Relaxed point defects in Ni2SiO4 (Pnma)

Each is one defect in a periodic cell, named by the atoms that it adds and removes. Nearby atoms may have rearranged, and its site needn't be the most stable one. Unless it was free, the lattice is the bulk crystal's, which may come from another functional.

One Ni vacancy (Ni31O64Si16, net moment 4 μB), relaxed in r2SCAN+U:
111
Lattice="0 -5.9202 -9.4704 0 0 18.9407 -10.1395 11.8405 9.4704" pbc="T T T"
Si -0.962 -4.439 -6.776
O -1.655 -3.148 -5.994
Ni 0 -2.96 -4.734
O -0.935 -4.42 -3.603
Ni -5.068 0.003 -2.37
Ni -2.293 -1.43 -2.321
Si -0.949 -4.401 -1.996
O -1.603 -3.084 -1.238
O -6.708 2.791 -1.078
O -4.504 1.477 -1.017
Si -6.019 1.489 -0.351
Ni -0.003 -2.897 0.004
Ni -2.736 1.435 0.057
O -0.95 -4.457 1.104
O -3.425 -0.196 1.085
O -0.571 -1.585 1.315
O -6.042 1.479 1.269
O -8.335 5.671 1.379
Ni -2.284 -1.513 2.388
Ni -5.083 2.958 2.359
Si -0.952 -4.46 2.724
O -1.643 0.165 3.426
O -9.584 7.4 3.389
O -1.665 -3.172 3.45
O -4.125 4.427 3.462
O -6.745 2.776 3.648
O -4.522 1.481 3.709
O -6.706 6.101 3.682
Si -6.038 1.481 4.382
Ni -0.001 -2.96 4.735
Ni -0.005 0.006 4.721
Ni -7.382 4.449 4.677
Ni -2.771 1.482 4.769
Si -4.12 4.43 5.081
O -3.401 -0.177 5.815
O -3.415 3.135 5.814
O -5.636 4.433 5.757
O -0.915 -4.428 5.857
O -6.03 1.48 5.999
O -8.505 5.782 6.044
O -0.56 -1.468 6.073
Ni -2.278 -1.468 7.149
Ni -5.068 0.003 7.101
Ni -5.069 2.959 7.097
Ni -7.836 7.447 7.072
Si -0.93 -4.473 7.488
O -1.547 -3.099 8.229
O -1.634 0.208 8.179
O -4.129 4.434 8.202
O -9.585 7.479 8.215
O -4.497 1.483 8.445
O -6.708 2.79 8.397
O -6.727 6.11 8.397
O -9.134 10.285 8.36
Si -6.014 1.485 9.123
Ni -7.363 4.446 9.403
Ni 0 -0.001 9.472
Ni -2.779 1.473 9.537
Si -4.121 4.435 9.819
O -3.406 -0.194 10.546
O -3.426 3.13 10.546
O -5.64 4.437 10.496
O -1.001 -4.367 10.581
O -0.55 -1.557 10.729
O -6.007 1.485 10.74
O -8.586 9.01 10.716
O -8.498 5.712 10.762
Si -9.204 10.391 11.452
Ni -5.071 2.961 11.844
Ni -5.071 5.917 11.839
Ni -7.86 7.388 11.796
Ni -2.304 -1.527 11.873
O -1.628 0.138 12.897
O -4.107 4.44 12.942
O -9.576 7.388 12.87
O -6.719 2.786 13.129
O -6.733 6.098 13.126
O -9.221 10.348 13.084
O -4.501 1.486 13.183
Si -6.016 1.489 13.861
Ni -7.369 4.438 14.17
Ni -10.134 5.915 14.222
Ni -2.759 1.472 14.261
Si -4.098 4.44 14.559
O -5.616 4.44 15.231
O -3.429 -0.182 15.26
O -3.391 3.144 15.294
O -6.012 1.492 15.479
O -8.489 5.754 15.514
O -8.468 9.092 15.49
O -0.552 -1.479 15.554
Si -9.184 10.38 16.217
Ni -5.057 2.962 16.58
Ni -7.856 7.435 16.556
O -1.793 0.247 17.566
O -9.562 7.498 17.623
O -4.095 4.441 17.672
O -9.185 10.375 17.838
O -6.71 6.117 17.857
Ni -7.407 4.486 18.88
Ni -10.132 8.813 18.939
Si -4.117 4.429 19.291
O -3.428 3.126 20.017
O -5.632 4.442 19.957
O -8.527 9.005 20.182
Si -9.186 10.322 20.938
Ni -5.071 5.916 21.31
Ni -7.846 7.349 21.267
O -9.2 10.341 22.546
O -8.479 9.068 24.935
Si -9.173 10.358 25.717
